Relaxed crystal structures

Y2O3 (Ia-3), relaxed in r2SCAN+U:
{"group": "Ia-3", "cell": {"a": 10.61}, "sites": [["Y", "8b", 0.25, 0.25, 0.25], ["Y", "24d", 0.9674, 0, 0.25], ["O", "48e", 0.3908, 0.1517, 0.3799]]}
